Relaxed structures from a DFT study of an O vacancy near the interface of amorphous SiO2 on amorphous InGaZnO4

They can include metastable forms and reference structures, such as a clean host or a free molecule. Learned potentials proposed many of the starting structures, and made any amorphous part.

A periodic cell (Ga40In40O299Si70Zn40, charge +1, net moment 1 μB), relaxed in HSE06:
489
Lattice="11 11 0 -11 11 0 0 0 26.3236" pbc="T T T"
O -4.139 4.568 0.011
Si 9.342 10.138 0.043
O -6.271 10.322 0.029
O 4.749 10.303 0.036
Si -1.702 10.086 0.095
O -3.389 9.979 0.182
O 7.653 9.985 0.187
O -1.244 11.55 0.426
O 9.761 11.613 0.36
O -4.3 12.897 0.399
O 6.696 12.916 0.396
O 1.551 7.502 0.527
O -6.343 14.785 0.549
O 4.621 14.787 0.546
Zn 0.491 16.787 0.495
O 1.59 18.486 0.515
Zn -2.188 2.188 0.588
Zn 0.432 5.817 0.551
Zn -2.17 13.149 0.568
O 2.181 2.487 0.708
Ga -4.748 11.162 0.714
Ga 6.275 11.172 0.672
O 2.117 13.516 0.66
O -8.904 10.422 0.804
O 2.121 10.463 0.792
In -5.613 5.819 0.922
In 5.44 5.797 0.905
O -1.41 17.033 0.899
O -1.47 6.064 0.999
O 6.715 7.441 1.129
O -4.36 7.474 1.121
O -0.904 20.114 1.082
O -1.021 9.044 1.166
In -2.233 18.64 1.732
Zn 3.007 3.868 1.938
In -2.402 7.605 1.883
Ga 0.882 8.753 1.885
Zn 2.98 14.887 1.913
Ga 0.984 19.787 1.857
In 1.829 12.05 2.144
O -1.994 14.263 2.126
O -1.967 3.246 2.179
O 1.042 4.729 2.153
In -9.106 12.014 2.187
O 1.037 15.763 2.16
O 6.009 10.815 2.433
O -4.973 10.791 2.476
Zn 4.519 9.458 2.617
O 4.325 5.436 2.659
Zn -6.396 9.402 2.734
O 4.297 16.439 2.669
Ga -0.322 3.606 2.848
O -8.283 8.495 2.845
O 2.667 8.501 2.827
Ga -0.379 14.696 2.824
O -0.048 18.533 3.04
O -0.038 7.522 3.11
O -10.261 10.275 3.128
O 0.688 10.309 3.063
O -5.037 13.857 3.187
O 5.974 13.881 3.173
O 0.444 2.02 3.306
O -7.511 10.965 3.33
O 3.464 10.963 3.321
O 0.387 13.092 3.282
O 3.089 13.533 3.34
O -7.881 13.565 3.428
O 8.238 8.658 3.451
Zn 7.836 13.546 3.487
Zn -3.162 13.592 3.463
Zn 3.619 7.012 3.652
O -2.86 8.577 3.651
Zn 7.435 10.39 3.731
Zn 0.769 5.897 3.8
Ga -5.489 15.509 3.801
Ga 5.522 15.543 3.796
Zn 0.8 16.945 3.829
Zn 3.649 18.011 3.76
O -4 5.631 3.921
Zn -3.613 10.33 3.857
In 4.998 12.232 3.941
O -3.986 16.594 3.853
In -5.983 12.216 4.008
Ga 2.17 9.914 4.123
Zn 6.808 7.481 4.238
O 5.079 8.278 4.192
Ga -8.771 9.885 4.17
O -2.516 11.909 4.225
O 8.578 11.88 4.204
O -5.877 8.231 4.282
O -0.776 15.669 4.426
O -0.642 4.546 4.478
In -0.433 11.684 4.587
In -0.354 0.637 4.661
In -1.032 19.242 4.722
In -1.079 8.207 4.781
O 2.401 6.115 4.887
Zn -4.178 7.414 4.853
O 2.367 17.2 4.943
Ga 2.486 13.257 5.073
O 6.196 10.938 5.184
Ga -8.46 13.223 5.155
O -4.871 10.908 5.267
O 1.671 11.604 5.293
In -2.591 4.955 5.357
O -9.261 11.572 5.393
O -6.237 15.647 5.475
O 4.731 15.64 5.463
In -2.71 16.134 5.471
O 7.292 14.178 5.571
O -3.723 14.267 5.585
O -8.391 9.037 5.721
O 2.315 9.025 5.685
O -0.597 9.934 5.696
O -2.727 18.315 5.702
O -0.426 20.855 5.75
O -2.433 6.967 5.824
O 4.207 12.965 5.788
Zn 5.193 9.346 5.921
O -6.763 12.916 5.886
Zn -5.964 9.328 5.986
O 1.769 14.636 6.066
O 0.116 18.048 6.116
O 1.851 3.585 6.233
O 0.126 7.104 6.16
Zn -0.197 14.734 6.16
O -0.898 1.879 6.292
Zn -0.144 3.674 6.331
Ga 3.16 4.955 6.348
Ga 1.896 7.378 6.251
In 7.906 12.21 6.322
In -3.105 12.326 6.341
O -0.939 12.942 6.251
Ga 3.091 15.963 6.301
Ga 1.874 18.527 6.477
Ga 5.62 14.531 6.692
Ga -5.338 14.59 6.749
O -4.795 7.965 6.989
O 6.056 8.099 7.248
Ga 7.793 8.499 7.165
O 4.098 10.23 7.239
O 8.145 10.317 7.246
In 1.796 10.529 7.152
O -1.542 15.917 7.219
O -1.575 4.806 7.276
In -9.034 10.486 7.266
O 2.873 6.418 7.441
O 2.961 17.39 7.44
Ga -1.068 6.66 7.517
O -2.962 10.599 7.495
Ga 4.401 12.015 7.472
O 6.062 12.823 7.521
Zn -1.113 9.914 7.575
O -6.769 10.172 7.572
Ga -6.516 11.998 7.618
O -4.905 12.908 7.59
O -4.464 4.866 7.712
O -4.362 15.997 7.654
Ga -0.761 17.588 7.685
Zn -0.973 20.841 7.667
Ga -3.543 8.902 7.93
O -7.037 14.938 7.898
O 3.895 14.869 7.883
O 2.653 12.274 8.025
O -8.279 12.282 8.14
O -1.842 8.183 8.245
O -1.758 19.029 8.225
O 1.54 19.604 8.196
Zn -0.662 1.678 8.325
Zn -0.658 12.728 8.277
Zn -5.294 6.617 8.393
O 0.188 11.011 8.387
O 8.427 13.155 8.355
O -2.538 13.305 8.411
Ga 2.366 3.023 8.469
O -10.704 11.008 8.458
Ga -3.076 3.948 8.59
Zn 5.794 6.698 8.557
O 2.005 8.961 8.598
Ga 2.395 13.952 8.609
Ga -3.05 15.081 8.627
O 0.535 3.302 8.703
O 0.3 6.257 8.816
O 0.574 14.221 8.819
O 0.471 17.059 8.918
In 4.047 9.638 9.316
Ga 6.663 12.388 9.315
In 2.26 6.982 9.435
Ga -4.236 12.563 9.384
In 2.35 17.977 9.422
O -6.613 7.645 9.513
O 4.92 11.563 9.493
Ga -0.238 4.721 9.639
O 4.379 7.675 9.598
O -4.158 9.165 9.655
In -6.251 9.647 9.717
O -5.987 11.756 9.653
Zn 4.835 15.114 9.785
Ga -0.179 15.586 9.808
O -2.079 4.809 9.902
O 6.569 14.202 9.898
O -4.409 14.382 9.918
Zn -6.22 15.088 9.864
O -2.012 15.89 9.93
Zn 0.956 20.628 10.043
Zn 0.958 9.715 10.142
O -7.912 14.02 10.249
O 3.205 13.951 10.318
O -4.697 6.086 10.428
O -4.627 17.264 10.491
O 3.521 5.563 10.58
O 3.526 16.535 10.589
O -8.115 10.13 10.746
O 7.609 11.601 10.655
In 8.383 9.608 10.765
O -3.332 11.815 10.784
In -2.641 9.844 10.886
O -0.658 10.439 10.9
O -0.632 21.322 10.898
O 2.83 10.23 10.98
In -7.842 12.129 11.031
O 1.456 18.968 11.139
Ga -3.067 5.739 11.215
O 1.407 7.969 11.169
O 0.512 4.927 11.313
Ga -6.187 6.721 11.332
In 3.466 12.15 11.281
Ga -3.011 16.824 11.261
O -1.31 2.409 11.445
Ga 4.794 6.758 11.377
O 0.602 15.921 11.429
Zn 2.357 4.293 11.541
O -1.167 13.525 11.505
Zn 2.435 15.228 11.586
O -1.999 7.121 11.716
O -1.89 18.176 11.719
In 7.63 13.464 11.771
Ga -0.394 0.86 11.883
In -3.211 13.645 11.861
O 1.292 1.594 12.004
Ga -0.291 11.943 11.956
O -6.221 8.465 12.087
O 1.406 12.645 12.11
O 5.552 13.019 12.146
O 4.723 8.406 12.223
In 0.153 6.856 12.398
O -5.238 13.473 12.351
In 0.201 17.87 12.418
O -3.475 4.46 12.503
Zn -0.509 3.779 12.577
O -3.386 15.61 12.586
O 7.581 9.447 12.716
Zn -0.384 14.827 12.733
In -8.262 8.884 12.77
O -3.397 9.509 12.777
In 2.726 8.889 12.853
O 4.582 5.659 13.095
O -7.359 12.133 13.082
O 4.636 16.701 13.101
O 2.195 6.809 13.442
O 3.628 11.987 13.411
O 2.251 17.826 13.43
O 2.473 4.14 13.467
Zn -2.477 7.9 13.469
Ga -5.208 9.2 13.54
O -1.032 11.038 13.468
O 9.98 11 13.463
Si -5.845 12.534 13.55
O 2.555 15.138 13.518
Zn -2.435 18.926 13.492
Ga 5.788 9.131 13.592
Si 5.19 12.406 13.623
O -0.769 5.433 13.657
O -0.603 8.366 13.701
O -5.033 11.125 13.694
O -0.746 16.479 13.72
O -9.582 10.097 13.791
O 1.377 10.084 13.849
Zn 7.984 11.082 13.764
Zn -3.049 11.181 13.834
O -0.547 19.347 13.754
Si 3.14 5.582 13.927
O 6.017 11.026 13.863
In -5.005 15.227 13.93
Si 3.191 16.601 13.938
In 1.915 2.063 14.005
O 8.229 13.012 13.954
In 6.078 15.321 13.984
O -0.151 2.656 14.13
O -2.734 13.087 14.053
In 1.945 13.057 14.134
Si -0.16 9.839 14.198
O -0.105 13.653 14.234
Si -0.111 20.838 14.197
O -4.24 7.82 14.444
O 6.806 7.778 14.454
O -6.871 9.195 14.539
O 4.117 9.161 14.628
O 5.383 13.576 14.683
O -5.832 13.538 14.785
Si -1.551 2.491 14.938
Si -1.506 13.525 15.046
Si -1.23 5.389 15.204
Si -1.19 16.428 15.272
O -1.961 3.972 15.486
O 3.453 5.602 15.509
O -2.276 6.617 15.474
O -4.585 16.327 15.536
O 3.503 16.63 15.518
O -4.614 5.405 15.605
O -1.868 15 15.611
O -2.26 17.616 15.57
Si -3.901 6.805 15.686
Si -3.902 17.733 15.683
O -0.658 9.967 15.751
O -0.597 20.993 15.751
O -8.852 12.977 15.966
O 0.062 5.569 16.136
Si -6.913 9.666 16.107
O 2.143 13.037 16.103
O 0.144 16.621 16.144
O -1.294 1.508 16.191
Si 4.07 9.674 16.172
O -5.602 10.584 16.312
O -1.256 12.506 16.267
O 5.375 10.593 16.39
O -8.23 10.48 16.531
O 7.913 10.722 16.519
O -3.094 10.757 16.503
O 2.763 10.517 16.586
Si -1.486 10.97 16.702
Si 9.518 10.978 16.674
Si 3.62 5.097 17.041
Si 3.682 16.101 17.042
O 6.673 7.409 17.081
O -4.266 7.487 17.096
O -6.738 8.427 17.114
Si -8.507 11.973 17.142
O -6.588 14.714 17.083
O 4.463 14.704 17.06
O 4.23 8.45 17.199
Si 2.502 11.991 17.241
Si -4.477 11.177 17.279
Si 6.544 11.158 17.31
O -4.673 12.773 17.433
O 6.352 12.759 17.456
Si 0.598 5.476 17.642
O 2.123 4.948 17.658
O 2.189 15.964 17.674
Si 0.664 16.495 17.65
Si -5.677 7.502 17.901
Si 5.291 7.476 17.918
O 4.497 6.08 17.986
O -7.199 12.391 18.02
Si -6.031 13.505 17.963
Si 5.006 13.512 17.985
O 4.571 17.084 17.978
O 3.822 12.419 18.096
O -1.055 10.737 18.228
O 9.944 10.755 18.203
O -9.72 11.925 18.205
O 0.552 6.974 18.267
O 1.302 11.895 18.316
O 0.61 17.992 18.271
O -0.384 4.522 18.508
O -0.335 15.533 18.492
O -4.52 10.527 18.757
O 6.512 10.508 18.791
Si -0.055 0.705 19.049
Si -0.075 11.697 19.097
O -0.903 2.057 19.296
O -0.91 13.068 19.294
O 5.772 8.038 19.37
O -5.246 8.074 19.361
O -5.665 14.072 19.44
O 5.392 14.116 19.441
O 2.583 8.068 19.604
O 2.621 19.111 19.613
Si 1.126 7.371 19.71
Si 1.176 18.387 19.715
Si -0.647 3.563 19.775
Si -0.633 14.577 19.755
Si -5.117 9.6 19.925
Si 5.872 9.57 19.927
O 4.335 9.923 20.311
O -6.639 9.96 20.36
O 3.134 15.01 20.441
O 3.111 4.042 20.456
O 0.152 8.409 20.475
O -10.68 11.04 20.46
O 0.236 11.04 20.529
O 0.184 19.404 20.483
O 1.287 6.026 20.578
O 1.355 17.032 20.562
O 0.653 3.508 20.722
O -1.892 4.096 20.686
O 0.665 14.517 20.702
Si -6.313 14.84 20.682
Si 4.712 14.854 20.683
O -1.879 15.13 20.657
O 5.281 5.335 20.89
Si -7.657 8.826 20.879
Si 3.32 8.795 20.852
O 5.272 16.361 20.89
Si 1.757 4.589 21.111
Si 1.786 15.58 21.088
Si 0.606 9.709 21.342
O -4.25 9.77 21.266
O 6.691 9.752 21.295
Si 0.628 20.725 21.32
O 4.037 7.634 21.744
O -8.81 9.576 21.723
O 2.18 9.564 21.696
O -6.956 7.656 21.767
O -6.075 13.985 22.032
O 4.955 14.002 22.032
Si -5.987 6.409 22.087
Si 5.011 6.393 22.078
Si -2.19 14.977 22.233
Si -2.191 3.958 22.266
O -4.533 6.977 22.447
O 6.465 6.961 22.446
O 7.533 14.019 22.527
O -3.493 14.074 22.49
O 1.913 4.753 22.705
O 1.925 15.737 22.681
O -0.173 20.819 22.696
O -2.102 8.03 22.843
O -0.142 9.759 22.752
Si -4.216 10.373 22.78
Si 6.748 10.373 22.796
O -2.114 19.053 22.813
O -4.89 11.838 22.863
O 6.06 11.831 22.905
O -0.86 3.423 23.006
O -2.48 5.404 22.991
Si -4.898 13.433 22.977
Si 6.103 13.43 22.999
O -0.873 14.4 22.961
O -2.448 16.42 22.989
O -2.633 10.605 23.086
O 8.334 10.628 23.061
Si -3.145 6.873 23.214
Si -3.141 17.886 23.203
O 4.374 5.559 23.343
O 4.375 16.566 23.344
Si -1.556 9.457 23.412
Si 9.425 9.49 23.365
Si 2.928 5.052 23.905
O -4.882 9.393 23.852
O 6.121 9.382 23.884
Si 2.925 16.052 23.886
O -5.22 13.882 24.504
O 5.778 13.911 24.515
Si -0.435 14.409 24.52
Si -0.455 3.466 24.572
O 0.734 13.32 24.743
O 2.366 17.322 24.743
O 0.709 2.381 24.837
O 2.967 3.673 24.771
O 2.394 6.317 24.784
O -3.412 6.915 24.824
O 2.966 14.675 24.75
O -3.387 17.917 24.817
O -1.325 20.443 24.949
O -1.327 9.408 25
O -8.175 9.08 25.058
O 2.838 9.073 25.077
O -8.063 11.903 25.098
O 2.989 11.912 25.084
O -0.09 15.893 25.113
O -0.128 4.959 25.157
O -1.887 3.213 25.326
O -1.859 14.151 25.291
Si 2.227 2.359 25.411
Si 2.231 13.352 25.372
In 6.226 8.436 25.643
In -4.801 8.45 25.617
In -2.281 16.236 25.577
In -2.313 5.285 25.653
Si 2.768 7.576 25.732
Si 2.769 18.573 25.691
Si -7.865 10.47 25.875
Si 3.153 10.478 25.869
Si -5.05 14.216 26.07
Si 5.93 14.238 26.084
O -6.675 7.29 26.155
O 4.322 7.303 26.234
O -4.109 15.546 26.283

A periodic cell (Ga40In40O299Si70Zn40), relaxed in HSE06:
489
Lattice="11 11 0 -11 11 0 0 0 26.3236" pbc="T T T"
O -4.14 4.568 0.015
Si -1.689 10.078 0.076
Si 9.334 10.118 0.051
O -3.377 9.977 0.186
O 7.648 9.986 0.182
O -1.222 11.55 0.346
O 9.77 11.593 0.351
O -4.28 12.897 0.41
O 6.7 12.915 0.415
Zn 0.441 5.836 0.525
O 1.568 7.518 0.532
Zn -2.139 13.144 0.521
O 4.621 14.79 0.547
Zn 0.481 16.799 0.5
O 1.566 18.509 0.522
Zn 8.827 13.17 0.563
O -6.333 14.775 0.558
O 2.179 2.502 0.692
Ga -4.74 11.16 0.717
Ga 6.277 11.167 0.696
O 2.128 13.516 0.663
O -8.842 10.462 0.807
O 2.182 10.466 0.805
In -5.622 5.82 0.929
In 5.444 5.793 0.945
O -1.417 17.056 0.901
O -1.457 6.091 0.967
O 6.697 7.446 1.106
O -4.367 7.473 1.103
O -0.936 20.095 1.104
O -1.003 9.063 1.164
In -2.402 7.624 1.842
In -2.28 18.624 1.772
Zn 2.983 3.874 1.941
Ga 0.918 8.75 1.903
Zn 2.973 14.892 1.928
Ga 0.919 19.743 1.91
O -1.97 3.305 2.102
O 1.041 4.746 2.124
O -1.969 14.277 2.069
O 1.045 15.773 2.147
In -9.095 12.021 2.177
In 1.887 12.037 2.156
O -4.996 10.765 2.47
O 6.019 10.796 2.457
O 4.273 5.409 2.662
Zn -6.426 9.391 2.747
O 4.28 16.446 2.674
Ga -0.335 3.633 2.806
Zn 4.595 9.416 2.769
Ga -0.342 14.661 2.786
O -8.315 8.482 2.861
O 2.726 8.489 2.867
O -0.014 7.528 3.103
O -10.279 10.281 3.111
O 0.733 10.293 3.063
O -0.091 18.533 3.088
O 0.418 2.033 3.239
O 0.37 13.037 3.204
O -5.068 13.797 3.18
O 5.933 13.888 3.158
Zn -3.188 13.549 3.319
O -7.522 10.946 3.372
O 3.512 10.952 3.386
O -7.911 13.544 3.426
O 3.07 13.529 3.35
Zn 7.813 13.64 3.409
O 8.153 8.629 3.466
O -2.867 8.58 3.601
Zn 3.656 6.993 3.707
Zn 7.505 10.399 3.73
O -4.027 16.507 3.705
Zn 0.783 5.898 3.781
Zn -3.585 10.339 3.818
Ga -5.524 15.458 3.783
Ga 5.51 15.549 3.804
Zn 3.619 18.004 3.784
O -4.014 5.639 3.878
Zn 0.771 16.947 3.856
In -5.991 12.181 4.046
In 5.052 12.216 3.992
Ga 2.196 9.907 4.147
O 8.544 11.983 4.111
Ga -8.807 9.877 4.171
O -2.518 11.937 4.161
O -5.908 8.238 4.308
O 5.124 8.225 4.326
O -0.655 4.572 4.434
Zn 6.835 7.365 4.389
O -0.699 15.576 4.416
In -0.406 0.67 4.582
In -0.432 11.696 4.57
Zn -4.185 7.428 4.792
In -1.087 8.204 4.757
In -1.17 19.182 4.784
O 2.392 6.102 4.896
O 2.348 17.179 4.961
Ga 2.516 13.234 5.096
O 6.315 10.952 5.23
Ga -8.505 13.188 5.151
O -4.811 10.902 5.273
O 1.65 11.608 5.309
In -2.638 15.989 5.31
In -2.592 5.003 5.356
O -9.355 11.554 5.395
O 7.291 14.249 5.521
O -6.257 15.601 5.471
O 4.724 15.649 5.47
O -0.762 9.968 5.646
O -3.757 14.247 5.6
O -2.664 17.996 5.597
O -0.921 20.978 5.649
O -8.522 9.039 5.736
O 2.207 9.028 5.71
O -2.476 7.011 5.786
O 4.22 12.931 5.8
O -6.831 12.833 5.892
Zn -5.914 9.338 6.009
Zn 5.436 9.337 6.041
O 1.792 14.601 6.109
O 0.093 18.077 6.112
O -0.928 1.918 6.238
O 1.822 3.574 6.199
O 0.108 7.117 6.158
O -0.961 12.936 6.236
Zn -0.17 14.717 6.236
Zn -0.16 3.712 6.289
Ga 1.885 7.361 6.256
In -3.12 12.302 6.304
In 7.917 12.291 6.265
Ga 3.084 15.962 6.314
Ga 3.14 4.924 6.351
Ga 1.828 18.517 6.522
Ga 5.638 14.582 6.712
Ga -5.33 14.603 6.772
O -4.796 7.986 7.018
O 4.129 10.219 7.184
In 1.869 10.546 7.178
O -1.575 15.871 7.233
O -1.537 4.86 7.254
In -9.032 10.491 7.293
O 2.874 6.404 7.436
Ga -1.039 6.679 7.546
O 6.236 8.231 7.467
Ga 4.508 11.995 7.515
O 6.116 12.916 7.478
O 2.924 17.381 7.459
Zn -1.112 9.948 7.552
Zn 9.878 9.955 7.566
O -6.789 10.164 7.552
O -2.983 10.638 7.573
Ga -6.529 11.991 7.647
O -4.923 12.906 7.573
Ga -0.931 17.634 7.602
O -4.445 4.924 7.713
O -4.433 15.971 7.738
O 7.921 10.769 7.821
Ga -3.532 8.911 7.947
O -7.065 14.919 7.899
O 3.91 14.886 7.89
O 2.744 12.253 8.08
O -1.76 19.179 8.085
O -1.821 8.209 8.237
O -8.292 12.27 8.201
O 1.564 19.625 8.24
Zn -0.632 1.721 8.278
Zn -0.662 12.726 8.271
Zn -5.293 6.635 8.416
O -10.761 11.011 8.38
O 0.215 11.022 8.357
O -2.537 13.291 8.401
O 8.509 13.277 8.376
Ga 2.376 3.021 8.518
Zn 5.819 6.67 8.544
Ga 7.562 8.983 8.46
O 2.054 8.971 8.62
Ga 2.413 13.945 8.585
Ga -3.034 15.077 8.604
O 0.556 3.321 8.725
Ga -3.116 3.992 8.654
O 0.324 6.282 8.841
O 0.587 14.247 8.777
O 0.37 17.145 8.853
Ga 6.962 12.21 9.155
In 4.126 9.624 9.292
Ga -4.193 12.513 9.345
In 2.292 6.986 9.442
O 5.12 11.476 9.381
In 2.312 17.959 9.431
O -6.637 7.631 9.522
Ga -0.234 4.738 9.647
O 4.395 7.649 9.605
O -5.965 11.721 9.631
O -4.156 9.115 9.678
In -6.253 9.625 9.724
Ga -0.187 15.645 9.729
Zn 4.855 15.045 9.797
O -2.073 4.889 9.901
O 6.591 14.16 9.871
O -4.384 14.325 9.93
Zn -6.18 15.074 9.884
O -2.025 15.879 9.936
Zn 0.869 20.578 9.996
Zn 1.001 9.722 10.14
O 3.206 13.933 10.311
O -7.88 14.008 10.282
O -4.703 6.087 10.441
O -4.637 17.204 10.519
O 3.522 5.548 10.588
O 3.507 16.518 10.585
O -8.125 10.107 10.749
In 8.297 9.595 10.839
O 7.654 11.638 10.766
O -3.327 11.764 10.777
In -2.619 9.792 10.892
O -0.634 10.414 10.888
O -0.682 21.305 10.876
O 2.905 10.242 10.965
In -7.875 12.102 11.023
O 1.425 18.96 11.137
Ga -3.069 5.781 11.23
O 1.436 7.985 11.187
O 0.518 4.94 11.324
Ga -6.21 6.705 11.326
In 3.485 12.159 11.305
Ga -3.015 16.791 11.284
O -1.326 2.449 11.439
Ga 4.799 6.738 11.386
O 0.584 15.922 11.376
O -1.185 13.485 11.497
Zn 2.36 4.287 11.552
Zn 2.411 15.212 11.568
O -2.001 7.17 11.716
In 7.578 13.5 11.721
Ga -0.445 0.866 11.829
In -3.233 13.618 11.822
O -1.915 18.153 11.76
Ga -0.29 11.922 11.945
O 1.258 1.577 11.982
O -6.233 8.451 12.087
O 1.405 12.636 12.104
O 5.472 13.042 12.149
O 4.738 8.385 12.239
In 0.169 6.864 12.402
O -5.25 13.463 12.363
In 0.182 17.86 12.41
O -3.486 4.484 12.503
Zn -0.526 3.789 12.574
O -3.369 15.569 12.606
In -8.282 8.89 12.747
Zn -0.403 14.811 12.681
In 2.742 8.885 12.847
O 7.591 9.429 12.79
O -3.399 9.501 12.787
O 4.583 5.632 13.107
O -7.383 12.124 13.075
O 4.623 16.69 13.101
O 2.201 6.799 13.448
O 9.972 11.015 13.438
O 2.241 17.825 13.421
O 2.463 4.127 13.478
Zn -2.472 7.906 13.495
Ga -5.221 9.188 13.533
O -1.028 11.023 13.461
O 3.601 11.98 13.457
O 2.531 15.136 13.507
Zn -2.434 18.892 13.546
Ga 5.79 9.125 13.61
Si 5.161 12.413 13.635
Si -5.868 12.517 13.55
O -0.792 5.45 13.651
O -0.595 8.354 13.721
O -5.054 11.109 13.681
Zn 7.972 11.122 13.731
O -0.722 16.45 13.712
O -0.544 19.353 13.748
O -9.588 10.111 13.786
O 1.384 10.071 13.846
O 6.002 11.035 13.834
Zn -3.061 11.178 13.804
Si 3.139 5.564 13.932
In -5.003 15.191 13.931
Si 3.175 16.596 13.927
In 1.881 2.037 13.988
O 8.213 13.039 13.951
In 6.073 15.323 13.985
O -0.161 2.677 14.136
O -2.749 13.069 14.056
In 1.923 13.065 14.137
Si -0.152 9.833 14.199
O -0.121 13.652 14.212
Si -0.123 20.853 14.173
O -4.252 7.813 14.448
O 6.77 7.752 14.479
O -6.883 9.186 14.536
O 4.116 9.163 14.633
O 5.385 13.578 14.694
O -5.851 13.51 14.795
Si -1.566 2.506 14.933
Si -1.515 13.513 15.033
Si -1.238 5.397 15.201
Si -1.187 16.407 15.255
O -1.971 3.986 15.492
O 3.448 5.599 15.517
O -2.284 6.624 15.485
O -4.585 16.286 15.546
O 3.485 16.619 15.512
O -2.268 17.597 15.528
O -4.623 5.402 15.613
O -1.871 14.987 15.607
Si -3.912 6.803 15.691
Si -3.914 17.698 15.687
O -0.611 21.01 15.729
O -0.651 9.967 15.753
O -8.866 12.965 15.953
O 0.06 5.575 16.128
Si -6.92 9.662 16.099
O 2.119 13.025 16.111
O 0.132 16.623 16.144
O -1.308 1.523 16.187
Si 4.074 9.68 16.173
O -5.606 10.577 16.306
O -1.253 12.502 16.261
O 5.366 10.622 16.375
O -8.236 10.474 16.529
O 7.904 10.73 16.514
O -3.095 10.751 16.506
O 2.76 10.505 16.602
Si -1.487 10.968 16.698
Si 9.508 10.989 16.658
Si 3.614 5.095 17.046
Si 3.67 16.1 17.037
O 6.692 7.358 17.103
O -4.275 7.485 17.102
O -6.747 8.427 17.113
Si -8.514 11.969 17.132
O -6.588 14.716 17.095
O 4.451 14.703 17.065
O 4.269 8.46 17.198
Si 2.494 11.984 17.246
Si -4.481 11.171 17.272
Si 6.539 11.169 17.302
O -4.677 12.767 17.432
O 6.348 12.768 17.466
Si 0.593 5.477 17.634
Si 0.654 16.495 17.648
O 2.115 4.939 17.66
O 2.179 15.964 17.674
Si -5.689 7.501 17.901
Si 5.303 7.466 17.925
O 4.48 6.087 17.994
O -7.205 12.387 18.01
Si -6.035 13.498 17.962
Si 4.997 13.514 17.99
O 4.557 17.084 17.974
O 3.816 12.418 18.097
O -1.058 10.735 18.226
O 9.939 10.759 18.186
O -9.72 11.922 18.205
O 0.555 6.977 18.256
O 1.304 11.881 18.334
O 0.6 17.992 18.272
O -0.396 4.531 18.502
O -0.344 15.533 18.489
O -4.528 10.521 18.75
O 6.507 10.503 18.775
Si -0.061 0.704 19.039
Si -0.081 11.69 19.101
O -0.903 2.061 19.286
O -0.909 13.065 19.292
O 5.783 8.034 19.376
O -5.261 8.071 19.363
O -5.67 14.053 19.447
O 5.378 14.114 19.449
O 2.585 8.086 19.585
O 2.613 19.119 19.609
Si 1.136 7.374 19.696
Si 1.171 18.388 19.713
Si -0.656 3.566 19.766
Si -0.639 14.575 19.751
Si -5.124 9.599 19.922
Si 5.88 9.571 19.922
O 4.344 9.926 20.308
O -6.644 9.965 20.361
O 3.108 4.012 20.468
O 0.157 8.401 20.469
O -10.7 11.036 20.453
O 0.215 11.032 20.537
O 3.122 14.995 20.46
O 0.178 19.4 20.486
O 1.317 6.028 20.558
O -1.89 15.124 20.646
O 1.36 17.033 20.558
O 0.643 3.522 20.714
O -1.905 4.09 20.675
O 0.656 14.524 20.703
Si -6.314 14.825 20.687
Si 4.702 14.85 20.694
Si 3.323 8.802 20.839
O 5.268 5.328 20.88
Si -7.666 8.833 20.875
O 5.25 16.362 20.89
Si 1.759 4.589 21.107
Si 1.777 15.583 21.097
Si 0.604 9.7 21.34
O -4.249 9.772 21.256
O 6.709 9.766 21.281
Si 0.617 20.727 21.318
O 4.032 7.634 21.726
O -8.819 9.586 21.716
O 2.181 9.57 21.683
O -6.967 7.663 21.764
O -6.063 13.983 22.042
O 4.956 14.004 22.044
Si -6.001 6.413 22.086
Si 5.008 6.393 22.063
Si -2.189 14.982 22.227
Si -2.197 3.951 22.258
O -4.542 6.973 22.435
O 6.465 6.958 22.418
O 7.534 14.003 22.523
O -3.482 14.068 22.494
O 1.905 4.766 22.7
O 1.911 15.754 22.689
O -0.179 20.821 22.697
O -2.108 8.013 22.823
O -0.137 9.731 22.754
Si -4.206 10.368 22.773
Si 6.751 10.368 22.792
O -2.119 19.057 22.805
O -4.876 11.834 22.867
O 6.055 11.823 22.906
O -0.86 14.42 22.947
O -0.858 3.426 22.988
O -2.496 5.393 22.981
Si -4.885 13.43 22.987
Si 6.104 13.422 23.008
O -2.451 16.427 22.966
O -2.621 10.591 23.074
O 8.333 10.629 23.075
Si -3.157 6.864 23.208
Si -3.148 17.889 23.191
O 4.367 5.571 23.332
O 4.362 16.579 23.347
Si -1.557 9.432 23.403
Si 9.422 9.486 23.373
O -4.869 9.377 23.836
Si 2.921 5.071 23.9
O 6.124 9.355 23.855
Si 2.912 16.07 23.896
O -5.204 13.875 24.514
O 5.788 13.901 24.525
Si -0.433 14.435 24.509
Si -0.451 3.469 24.554
O 0.732 13.345 24.745
O 0.72 2.39 24.814
O 2.971 3.694 24.765
O 2.382 6.337 24.773
O -3.422 6.906 24.816
O 2.963 14.691 24.754
O 2.357 17.341 24.753
O -3.4 17.913 24.801
O -1.341 9.362 24.992
O -1.325 20.424 24.956
O -0.13 4.962 25.14
O -8.177 9.096 25.059
O 2.852 9.083 25.072
O -8.044 11.925 25.073
O 2.982 11.923 25.074
O -0.096 15.916 25.109
O -1.884 3.206 25.304
O -1.866 14.173 25.26
Si 2.235 2.374 25.399
Si 2.231 13.362 25.377
In 6.205 8.441 25.636
In -4.814 8.457 25.614
In -2.289 16.253 25.588
In -2.317 5.275 25.651
Si 2.779 7.587 25.73
Si 2.754 18.595 25.706
Si -7.842 10.494 25.859
Si 3.182 10.49 25.859
Si -5.039 14.217 26.081
Si 5.933 14.235 26.096
O -6.694 7.303 26.175
O 4.324 7.289 26.223
O -6.236 10.333 26.297
O 4.786 10.326 26.296
O -4.106 15.549 26.296
